Relaxed structures from a DFT study of these cases:
- Al on Ga's site with added H near the interface of amorphous HfO2 on amorphous InGaZnO4
- Al on Ga's site near the interface of amorphous HfO2 on amorphous InGaZnO4

They can include metastable forms and reference structures, such as a clean host or a free molecule. Learned potentials proposed many of the starting structures, and made any amorphous part.

A periodic cell (AlGa19HHf40In20O160Zn20, charge +1), relaxed in r2SCAN:
261
Lattice="11 0 0 0 11 0 0 0 26.3517" pbc="T T T"
O 7.866 1.062 0.05
O 6.043 8.418 0.102
In 1.71 9.332 0.233
O 4.365 5.723 0.43
O 5.17 0.103 0.463
Ga 0.858 4.349 0.713
O 3.428 8.285 0.665
In 9.528 2.17 0.887
O 10.373 5.617 0.886
Zn 5.223 2.04 0.988
O 0.2 7.982 1.118
O 7.629 9.796 1.525
Zn 6.974 7.526 1.593
O 7.178 5.452 1.674
In 4.834 9.584 1.818
In 1.88 1.06 1.907
In 9.692 9.571 1.867
O 0.736 10.315 1.856
O 0.736 2.853 1.979
O 1.836 5.376 1.988
Zn 7.256 0.613 2.063
O 3.652 2.177 2.199
Ga 8.989 5.533 2.237
In 3.63 6.622 2.198
O 8.779 7.477 2.314
O 6.606 2.441 2.354
Ga 0.648 6.787 2.47
O 9.218 3.687 2.641
O 9.238 0.892 2.663
O 5.352 7.765 2.784
O 3.2 10.468 2.833
Zn 2.951 3.8 2.902
Zn 6.176 4.235 2.862
O 1.982 7.844 3.134
O 5.849 10.874 3.408
O 4.511 4.91 3.471
O 10.459 5.952 3.646
Ga 1.619 9.635 3.583
Zn 4.235 0.962 3.71
Zn 8.136 2.467 3.829
In 0.1 3.863 3.787
O 10.324 9.313 3.939
O 1.224 0.634 4.106
O 7.665 5.993 4.524
In 9.121 7.618 4.527
In 10.192 0.4 4.605
O 1.993 4.013 4.593
In 5.786 7.181 4.748
Ga 6.835 10.385 4.854
O 3.673 6.834 4.975
O 7.281 8.654 5.003
O 6.792 3.26 5.052
O 10.203 2.66 5.205
O 8.175 0.672 5.252
O 3.749 1.749 5.399
O 2.076 9.457 5.449
In 3.648 4.816 5.562
Ga 7.274 4.816 5.883
In 2.031 0.643 6.097
Zn 5.443 2.163 6.068
Ga 3.001 8.03 6.147
O 5.648 5.604 6.331
O 5.984 0.084 6.359
O 9.915 7.542 6.49
O 10.966 10.765 6.52
O 4.755 8.47 6.759
Zn 0.387 8.829 6.77
Ga 10.64 3.082 6.945
Ga 7.746 0.979 7.097
O 8.347 4.912 7.39
O 1.813 7.472 7.424
O 0.078 4.79 7.463
Ga 4.89 10.141 7.502
O 1.002 1.948 7.617
O 3.285 4.538 7.599
Ga 9.766 6.123 7.6
O 6.463 2.246 7.72
Zn 5.566 6.957 7.741
O 3.166 10.766 7.73
O 9.201 2.184 7.775
Zn 1.746 5.649 8.099
O 8.466 10.619 8.12
In 10.41 0.425 8.466
O 7.221 7.259 8.707
In 7.809 3.481 8.909
O 0.612 9.571 8.869
O 5.763 10.386 9.091
Zn 2.003 2.324 9.177
Ga 4.209 4.548 9.272
O 4.536 6.459 9.306
In 7.585 9.178 9.277
Ga 2.392 10.036 9.262
Zn 5.515 1.417 9.431
O 10.258 6.708 9.356
O 3.922 2.69 9.548
O 6.113 4.477 10.004
O 3.643 8.923 10.005
O 2.403 5.461 10.123
Ga 10.948 8.35 10.094
O 2.143 0.494 10.315
O 7.209 1.957 10.266
O 10.105 0.957 10.454
O 8.989 4.02 10.6
In 6.35 6.58 10.555
Ga 3.166 7.179 10.576
O 9.306 9.05 10.603
Ga 9.638 5.725 10.802
O 1.289 2.814 10.938
Ga 4.958 9.869 11.068
O 1.407 7.945 11.166
O 6.51 8.741 11.152
O 5.084 0.701 11.292
In 8.303 0.618 11.361
Zn 0.65 0.506 11.584
In 3.393 1.84 11.562
Ga 1.73 4.45 11.619
Zn 6.794 3.297 11.689
O 8.2 6.48 11.708
O 0.018 5.236 11.9
O 4.596 6.773 11.944
O 3.526 3.929 12.075
In 9.975 3.171 12.331
In 8.716 8.48 12.562
O 0.283 9.866 12.601
O 4.255 9.45 12.744
O 7.98 2.137 12.877
Ga 4.487 5.199 12.875
Al 1.063 8.299 12.993
O 8.056 10.453 13.024
O 6.213 4.513 13.098
O 10.847 1.528 13.19
O 2.69 1.018 13.33
O 1.999 6.723 13.423
O 10.46 7.495 13.369
Zn 5.491 8.198 13.395
O 1.251 3.923 13.558
Zn 7.842 5.627 13.593
O 9.467 4.521 13.934
O 7.306 7.604 13.948
Zn 10.372 10.717 14.003
Hf 0.254 5.693 14.113
Zn 3.316 10.321 14.138
Hf 1.473 2.138 14.449
Hf 7.462 0.977 14.614
O 4.267 5.497 14.695
O 1.854 8.856 14.662
H 7.471 7.787 14.909
O 5.684 2.275 15.057
Hf 2.994 7.137 15.228
O 4.761 8.181 15.246
Hf 5.687 4.239 15.4
O 9.021 10.898 15.372
O 0.725 0.325 15.528
O 7.38 5.193 15.56
O 8.459 2.354 15.718
O 6.11 10.854 15.694
O 2.914 2.621 15.838
O 1.66 5.66 15.806
O 0.128 2.808 15.9
O 10.2 6.019 15.871
O 3.421 10.681 16.053
Hf 9.204 4.264 16.166
Hf 4.537 1.271 16.505
Hf 10.042 1.179 16.58
O 7.559 8.248 16.671
Hf 5.791 9.089 16.746
Hf 1.327 9.724 16.695
O 2.433 7.866 17.095
O 10.819 8.269 17.087
O 5.419 4.294 17.338
Hf 0.595 6.412 17.424
Hf 1.763 3.355 17.463
O 10.874 4.341 17.625
O 10.457 10.601 17.817
O 8.286 4.623 17.906
O 5.141 7.409 17.875
O 5.834 1.468 18.026
Hf 9.03 8.803 18.058
Hf 6.679 6.051 18.199
O 9.326 2.005 18.284
O 3.457 2.287 18.257
O 2.241 10.269 18.329
O 2.097 5.154 18.533
O 5.088 9.92 18.526
O 1.012 1.953 18.593
O 7.943 10.427 18.557
Hf 3.531 8.505 19.015
O 8.082 7.232 19.071
Hf 5.187 3.192 19.166
Hf 9.797 3.819 19.287
O 10.566 6.123 19.279
Hf 9.632 0.453 19.631
O 1.64 7.776 19.648
Hf 2.534 0.844 19.668
O 5.808 5.272 19.729
Hf 6.292 0.245 19.754
O 9.95 8.881 19.939
O 6.825 2.509 20.159
O 4.539 1.28 20.359
Hf 1.362 5.776 20.361
O 8.576 4.831 20.486
O 0.474 0.168 20.583
O 4.239 7.579 20.637
O 2.982 9.925 20.59
O 9.654 2.241 20.749
O 0.408 4.038 20.688
O 4.126 3.826 20.79
Hf 9.235 6.749 20.843
O 8.091 0.178 20.923
Hf 0.752 9.121 21.017
O 2.239 1.991 21.365
O 5.96 9.926 21.431
Hf 4.634 5.714 21.617
Hf 7.532 3.558 21.729
O 0.132 7.027 21.718
O 7.865 7.831 21.82
Hf 0.351 2.252 21.865
O 2.515 5.932 21.981
Hf 4.101 2.334 22.319
O 6.484 5.201 22.285
Hf 4.153 9.23 22.25
Hf 7.876 9.779 22.387
O 10.05 9.548 22.544
O 2.051 8.692 22.574
O 4.009 0.226 22.828
O 8.936 5.635 22.828
O 6.141 2.433 22.858
O 5.058 7.39 23.076
O 8.696 2.896 23.249
O 4.122 4.293 23.214
O 0.581 0.823 23.433
Hf 1.508 6.972 23.448
O 0.391 3.41 23.504
Hf 7.239 6.721 23.538
O 8.496 0.112 24.003
O 7.24 8.758 24.102
O 3.235 2.115 24.282
Hf 9.668 4.434 24.331
Hf 10.381 10.419 24.357
O 3.938 9.272 24.495
O 6.102 0.31 24.557
Hf 7.287 2.003 24.569
O 0.075 6.029 24.587
O 2.932 6.356 24.694
Hf 4.105 0.246 24.864
O 5.879 5.855 24.875
O 0.599 8.633 24.875
Hf 1.179 2.068 24.99
Hf 3.984 4.359 25.184
O 8.48 6.345 25.24
Hf 4.568 7.431 25.309
O 8.216 3.614 25.597
O 5.547 3.07 25.714
Hf 7.262 10.03 25.779
O 10.774 0.807 25.904
O 10.725 3.353 25.914
Hf 10.141 7.281 25.862
O 9.285 9.252 25.892
O 2.243 3.692 26.004
O 2.363 0.395 26.11
Zn 6.855 4.856 26.225

A periodic cell (AlGa19HHf40In20O160Zn20, charge +1), relaxed in r2SCAN:
261
Lattice="11 0 0 0 11 0 0 0 26.3517" pbc="T T T"
O 7.885 1.067 0.043
O 6.065 8.413 0.104
In 1.729 9.327 0.244
O 4.391 5.718 0.435
O 5.19 0.095 0.454
Ga 0.873 4.351 0.709
O 3.449 8.281 0.663
In 9.546 2.17 0.893
O 10.382 5.61 0.881
Zn 5.241 2.036 0.988
O 0.214 7.977 1.121
O 7.639 9.802 1.525
Zn 6.983 7.514 1.598
O 7.189 5.444 1.685
In 4.85 9.583 1.821
In 1.888 1.059 1.907
In 9.701 9.573 1.866
O 0.746 10.313 1.851
O 0.747 2.852 1.973
O 1.849 5.378 1.981
Zn 7.274 0.617 2.067
O 3.664 2.171 2.19
Ga 9.002 5.529 2.232
In 3.647 6.615 2.205
O 6.625 2.439 2.348
O 8.79 7.475 2.306
Ga 0.662 6.784 2.475
O 9.229 3.68 2.639
O 9.258 0.88 2.654
O 5.364 7.765 2.787
O 3.206 10.465 2.825
Zn 2.962 3.793 2.895
Zn 6.195 4.227 2.891
O 1.996 7.845 3.127
O 5.852 10.876 3.399
O 4.516 4.901 3.467
O 10.466 5.947 3.64
Ga 1.624 9.634 3.579
Zn 4.237 0.958 3.709
Zn 8.153 2.467 3.844
In 0.107 3.857 3.786
O 10.335 9.308 3.932
O 1.226 0.638 4.098
O 7.666 6 4.531
In 9.125 7.618 4.52
In 10.195 0.393 4.601
O 1.999 4.009 4.581
In 5.79 7.193 4.758
Ga 6.837 10.391 4.846
O 6.784 3.275 5.035
O 3.675 6.831 4.958
O 7.29 8.663 4.992
O 8.173 0.683 5.238
O 10.193 2.656 5.196
O 3.745 1.748 5.392
O 2.079 9.459 5.436
In 3.648 4.816 5.557
Ga 7.269 4.821 5.889
In 2.027 0.642 6.091
Zn 5.437 2.172 6.061
Ga 2.998 8.027 6.128
O 5.976 0.092 6.341
O 5.64 5.604 6.327
O 9.912 7.54 6.48
O 10.965 10.755 6.508
O 4.755 8.473 6.733
Zn 0.386 8.819 6.776
Ga 10.626 3.078 6.941
Ga 7.736 0.985 7.088
O 0.071 4.789 7.437
O 8.34 4.907 7.394
O 1.815 7.465 7.404
Ga 4.876 10.147 7.481
O 0.993 1.944 7.604
O 3.271 4.522 7.587
Ga 9.761 6.12 7.589
O 6.457 2.254 7.709
Zn 5.545 6.96 7.738
O 3.146 10.749 7.718
O 9.19 2.179 7.767
Zn 1.736 5.644 8.09
O 8.453 10.613 8.094
In 10.4 0.414 8.449
O 7.197 7.261 8.694
In 7.796 3.476 8.917
O 0.591 9.553 8.859
O 5.737 10.403 9.068
Zn 2.003 2.303 9.162
Ga 4.197 4.543 9.259
O 4.506 6.447 9.285
O 10.266 6.705 9.336
In 7.564 9.183 9.255
Ga 2.373 10.019 9.255
Zn 5.491 1.403 9.428
O 3.918 2.687 9.544
O 6.095 4.473 10.014
O 3.619 8.911 10.013
O 2.366 5.445 10.111
Ga 10.908 8.357 10.104
O 2.135 0.483 10.296
O 7.17 1.965 10.272
O 10.09 0.93 10.428
O 9.049 3.971 10.559
In 6.32 6.588 10.556
Ga 3.133 7.162 10.575
O 9.269 9.041 10.62
Ga 9.632 5.698 10.757
O 1.308 2.78 10.938
O 6.492 8.76 11.098
Ga 4.929 9.853 11.08
O 1.37 7.943 11.165
In 8.292 0.639 11.346
O 5.053 0.687 11.304
Zn 0.636 0.556 11.574
In 3.37 1.843 11.558
Ga 1.697 4.428 11.608
O 8.182 6.411 11.63
Zn 6.71 3.306 11.694
O 10.992 5.234 11.91
O 4.538 6.756 11.906
O 3.486 3.928 12.1
In 9.861 3.213 12.406
In 8.56 8.437 12.541
O 0.303 9.911 12.6
O 4.259 9.426 12.771
O 7.918 2.166 12.882
Ga 4.442 5.219 12.883
Al 1.024 8.325 12.981
O 8.045 10.496 13.016
O 6.156 4.506 13.136
O 10.77 1.554 13.193
O 2.634 1.03 13.322
O 1.967 6.73 13.401
O 10.424 7.518 13.388
Zn 5.529 8.232 13.461
O 1.2 3.933 13.584
Zn 7.735 5.732 13.648
O 7.232 7.589 13.856
Zn 10.255 10.708 13.935
O 9.427 4.585 14.006
Hf 0.232 5.729 14.069
Zn 3.279 10.33 14.107
Hf 1.412 2.131 14.45
Hf 7.389 0.951 14.599
O 4.197 5.494 14.713
O 1.824 8.859 14.659
O 5.623 2.257 15.066
Hf 2.961 7.158 15.211
O 4.705 8.195 15.297
Hf 5.64 4.233 15.4
O 8.947 10.876 15.367
O 0.65 0.321 15.51
O 7.35 5.152 15.612
O 8.384 2.337 15.721
O 6.061 10.822 15.699
O 2.848 2.628 15.847
O 1.501 5.765 15.794
H 9.395 6.908 15.773
O 0.053 2.785 15.92
O 10.021 6.183 15.928
O 3.313 10.724 16.019
Hf 9.149 4.183 16.188
Hf 4.498 1.251 16.515
Hf 9.981 1.136 16.559
Hf 5.861 9.017 16.739
Hf 1.344 9.77 16.676
O 7.593 8.11 16.863
O 2.433 7.877 17.1
O 10.816 8.305 17.13
O 5.382 4.282 17.339
Hf 1.736 3.369 17.471
O 10.875 4.443 17.544
Hf 0.674 6.507 17.547
O 10.465 10.638 17.849
O 8.297 4.629 17.928
O 5.133 7.401 17.893
O 5.818 1.464 18.02
Hf 6.73 6.087 18.198
Hf 9.045 8.803 18.161
O 9.342 2.069 18.255
O 3.436 2.276 18.253
O 2.248 10.303 18.325
O 2.115 5.16 18.541
O 5.112 9.913 18.482
O 7.969 10.455 18.57
O 0.985 2.051 18.687
Hf 3.559 8.513 18.998
Hf 5.183 3.201 19.15
O 8.103 7.204 19.177
Hf 9.865 3.87 19.283
O 10.589 6.091 19.322
Hf 9.642 0.528 19.626
O 1.632 7.747 19.592
Hf 6.299 0.259 19.749
Hf 2.534 0.86 19.684
O 5.832 5.27 19.72
O 9.977 8.83 19.991
O 6.819 2.485 20.14
O 4.531 1.272 20.356
Hf 1.416 5.771 20.415
O 8.621 4.811 20.507
O 0.467 0.175 20.588
O 4.242 7.583 20.627
O 2.978 9.918 20.583
O 9.663 2.287 20.745
O 0.448 4.055 20.725
O 4.13 3.831 20.784
O 8.115 0.198 20.928
Hf 9.265 6.73 20.908
Hf 0.773 9.128 21.028
O 2.248 1.99 21.393
O 5.979 9.93 21.415
Hf 4.684 5.712 21.61
Hf 7.555 3.525 21.703
O 0.193 7.019 21.737
O 7.889 7.841 21.843
Hf 0.362 2.261 21.882
O 2.568 5.947 22.014
Hf 4.174 9.226 22.245
Hf 4.119 2.335 22.321
O 6.533 5.189 22.281
Hf 7.897 9.789 22.388
O 2.075 8.702 22.577
O 10.083 9.546 22.553
O 4.027 0.22 22.824
O 6.163 2.42 22.845
O 8.983 5.674 22.842
O 5.092 7.385 23.064
O 8.717 2.909 23.245
O 4.162 4.289 23.212
O 0.593 0.829 23.438
O 0.413 3.416 23.514
Hf 7.259 6.727 23.548
Hf 1.534 6.988 23.477
O 8.519 0.119 23.998
O 7.253 8.769 24.105
O 3.257 2.113 24.282
Hf 9.686 4.44 24.342
Hf 10.398 10.422 24.368
O 3.965 9.263 24.487
O 6.121 0.316 24.553
Hf 7.304 2.01 24.569
O 0.101 6.031 24.602
O 2.96 6.351 24.706
Hf 4.123 0.24 24.86
O 5.897 5.852 24.875
O 0.623 8.632 24.88
Hf 1.2 2.066 24.997
Hf 4.004 4.36 25.183
O 8.494 6.347 25.248
Hf 4.593 7.429 25.317
O 8.23 3.622 25.595
O 5.568 3.068 25.713
Hf 7.273 10.036 25.783
O 10.796 0.807 25.911
O 10.74 3.35 25.913
Hf 10.154 7.282 25.869
O 9.303 9.256 25.893
O 2.261 3.694 26.001
O 2.382 0.389 26.104
Zn 6.858 4.848 26.238

A periodic cell (AlGa19HHf40In20O160Zn20, charge +1), relaxed in HSE06:
261
Lattice="11 0 0 0 11 0 0 0 26.3517" pbc="T T T"
O 7.906 1.106 0.048
O 6.046 8.444 0.106
In 1.7 9.345 0.242
O 4.339 5.753 0.422
O 5.184 0.116 0.482
Ga 0.828 4.334 0.711
O 3.419 8.31 0.658
In 9.6 2.098 0.928
O 10.376 5.62 0.869
Zn 5.211 2.051 1.007
O 0.179 7.987 1.123
O 7.678 9.815 1.499
Zn 6.956 7.485 1.568
O 7.177 5.426 1.655
In 4.84 9.581 1.808
In 1.887 1.046 1.92
In 9.697 9.522 1.885
O 0.734 10.306 1.872
O 0.719 2.825 1.973
O 1.823 5.363 1.979
Zn 7.259 0.615 2.057
O 3.63 2.172 2.22
Ga 8.988 5.518 2.21
In 3.613 6.631 2.18
O 8.754 7.451 2.317
O 6.577 2.425 2.4
Ga 0.638 6.775 2.459
O 9.227 3.685 2.635
O 9.233 0.903 2.7
O 5.338 7.756 2.766
O 3.21 10.458 2.824
Zn 2.954 3.811 2.903
Zn 6.182 4.236 2.88
O 1.977 7.832 3.112
O 5.864 10.842 3.409
O 4.507 4.925 3.473
O 10.454 5.939 3.629
Ga 1.65 9.626 3.576
Zn 4.253 0.946 3.708
Zn 8.145 2.463 3.834
In 0.094 3.857 3.786
O 10.271 9.29 3.944
O 1.219 0.602 4.113
O 7.645 5.97 4.527
In 9.092 7.589 4.525
In 10.192 0.367 4.611
O 1.987 4.024 4.587
In 5.777 7.156 4.72
Ga 6.838 10.361 4.863
O 3.675 6.851 4.976
O 7.256 8.622 4.999
O 6.803 3.245 5.077
O 10.218 2.647 5.2
O 8.184 0.631 5.272
O 3.756 1.696 5.41
O 2.075 9.441 5.436
In 3.621 4.85 5.555
Ga 7.257 4.808 5.899
In 2.032 0.614 6.093
Zn 5.45 2.139 6.075
Ga 3.003 8.034 6.157
O 5.636 5.609 6.319
O 5.99 0.06 6.365
O 9.901 7.495 6.476
O 10.966 10.735 6.519
O 4.738 8.466 6.781
Zn 0.37 8.792 6.757
Ga 10.644 3.05 6.943
Ga 7.748 0.954 7.105
O 8.327 4.897 7.409
O 1.799 7.448 7.397
O 0.067 4.759 7.468
Ga 4.886 10.134 7.509
O 1.004 1.917 7.604
O 3.291 4.548 7.584
Ga 9.761 6.09 7.601
O 6.476 2.219 7.732
Zn 5.555 6.953 7.741
O 3.155 10.735 7.726
O 9.206 2.163 7.778
Zn 1.737 5.633 8.099
O 8.459 10.599 8.134
In 10.404 0.388 8.451
O 7.197 7.271 8.722
In 7.816 3.453 8.918
O 0.609 9.541 8.87
O 5.756 10.373 9.096
Zn 2.017 2.288 9.162
Ga 4.21 4.545 9.262
O 4.531 6.443 9.314
In 7.574 9.174 9.295
Ga 2.382 10.017 9.262
Zn 5.52 1.408 9.444
O 10.241 6.678 9.359
O 3.928 2.698 9.54
O 6.122 4.477 10
O 3.628 8.911 10.018
O 2.395 5.457 10.127
Ga 10.941 8.323 10.089
O 2.149 0.481 10.301
O 7.212 1.948 10.283
O 10.11 0.911 10.426
O 8.971 4.001 10.633
In 6.341 6.578 10.551
Ga 3.163 7.167 10.587
O 9.301 9.012 10.598
Ga 9.618 5.71 10.811
O 1.328 2.794 10.93
Ga 4.946 9.866 11.068
O 1.396 7.932 11.164
O 6.497 8.737 11.154
O 5.051 0.697 11.283
In 8.335 0.65 11.375
Zn 0.653 0.522 11.572
In 3.381 1.848 11.551
Ga 1.72 4.434 11.611
Zn 6.805 3.323 11.684
O 8.184 6.475 11.708
O 0.005 5.217 11.901
O 4.593 6.762 11.944
O 3.513 3.928 12.092
In 9.945 3.202 12.396
In 8.715 8.484 12.549
O 0.296 9.877 12.598
O 4.26 9.456 12.748
O 7.98 2.149 12.888
Ga 4.478 5.196 12.882
Al 1.055 8.307 12.985
O 8.079 10.463 13.006
O 6.204 4.518 13.116
O 10.842 1.55 13.181
O 2.683 1.037 13.32
O 1.991 6.74 13.425
O 10.453 7.504 13.357
Zn 5.498 8.21 13.395
O 1.233 3.932 13.564
Zn 7.822 5.654 13.611
O 9.456 4.553 13.953
O 7.323 7.633 13.951
Zn 10.38 10.732 13.996
Hf 0.259 5.712 14.113
Zn 3.302 10.336 14.124
Hf 1.474 2.146 14.45
Hf 7.462 0.989 14.624
O 4.264 5.506 14.698
O 1.85 8.865 14.663
H 7.496 7.826 14.906
O 5.686 2.288 15.083
Hf 2.996 7.158 15.224
O 4.769 8.186 15.248
Hf 5.682 4.252 15.412
O 9.018 10.917 15.364
O 0.721 0.333 15.521
O 7.374 5.202 15.574
O 8.469 2.367 15.713
O 6.106 10.868 15.698
O 2.91 2.624 15.843
O 1.661 5.689 15.798
O 0.137 2.809 15.908
O 10.209 6.026 15.874
O 3.412 10.699 16.045
Hf 9.203 4.279 16.171
Hf 4.538 1.273 16.518
Hf 10.043 1.185 16.574
O 7.58 8.284 16.655
Hf 5.802 9.092 16.746
Hf 1.343 9.736 16.695
O 2.448 7.884 17.093
O 10.834 8.277 17.09
O 5.425 4.309 17.352
Hf 0.6 6.418 17.42
Hf 1.764 3.354 17.469
O 10.877 4.347 17.623
O 10.463 10.607 17.805
O 8.292 4.626 17.908
O 5.17 7.419 17.878
O 5.838 1.478 18.039
Hf 9.041 8.813 18.05
Hf 6.682 6.044 18.217
O 9.335 2.004 18.275
O 3.463 2.292 18.257
O 2.254 10.277 18.333
O 2.09 5.161 18.528
O 5.097 9.931 18.517
O 1.024 1.964 18.609
O 7.955 10.433 18.562
Hf 3.54 8.521 19.023
O 8.094 7.241 19.062
Hf 5.19 3.194 19.18
Hf 9.807 3.811 19.284
O 10.575 6.134 19.277
Hf 9.646 0.448 19.626
O 1.653 7.783 19.648
Hf 2.54 0.851 19.677
O 5.809 5.271 19.742
Hf 6.304 0.255 19.754
O 9.956 8.904 19.934
O 6.827 2.526 20.178
O 4.546 1.293 20.363
Hf 1.359 5.784 20.356
O 8.584 4.833 20.471
O 0.493 0.166 20.581
O 4.243 7.587 20.638
O 2.998 9.932 20.59
O 9.693 2.229 20.718
O 0.404 4.05 20.695
O 4.133 3.832 20.802
Hf 9.236 6.75 20.829
O 8.1 0.184 20.919
Hf 0.759 9.123 21.01
O 2.246 1.996 21.377
O 5.972 9.933 21.426
Hf 4.626 5.725 21.629
Hf 7.529 3.597 21.738
O 0.133 7.037 21.707
O 7.885 7.835 21.827
Hf 0.357 2.26 21.868
O 2.51 5.939 21.976
Hf 4.109 2.344 22.328
O 6.473 5.227 22.293
Hf 4.165 9.244 22.252
Hf 7.886 9.781 22.378
O 10.056 9.553 22.547
O 2.055 8.701 22.568
O 4.035 0.242 22.839
O 8.915 5.612 22.809
O 6.158 2.464 22.879
O 5.053 7.408 23.075
O 8.745 2.873 23.189
O 4.115 4.298 23.22
O 0.577 0.833 23.436
Hf 1.512 6.983 23.437
O 0.406 3.41 23.514
Hf 7.237 6.736 23.544
O 8.504 0.122 24
O 7.23 8.783 24.091
O 3.231 2.116 24.292
Hf 9.67 4.437 24.301
Hf 10.392 10.414 24.354
Hf 7.346 1.994 24.532
O 3.951 9.292 24.488
O 6.114 0.34 24.584
O 0.077 6.036 24.563
O 2.933 6.377 24.686
Hf 4.119 0.259 24.875
O 5.876 5.897 24.885
O 0.616 8.642 24.882
Hf 1.179 2.069 24.989
Hf 3.951 4.384 25.186
O 8.496 6.394 25.21
Hf 4.564 7.455 25.308
O 8.158 3.671 25.465
O 5.497 3.127 25.772
Hf 10.151 7.287 25.841
Hf 7.283 10.044 25.775
O 10.805 0.782 25.91
O 10.681 3.329 25.92
O 9.297 9.251 25.86
O 2.208 3.706 25.993
O 2.378 0.391 26.128
Zn 6.787 4.807 26.22
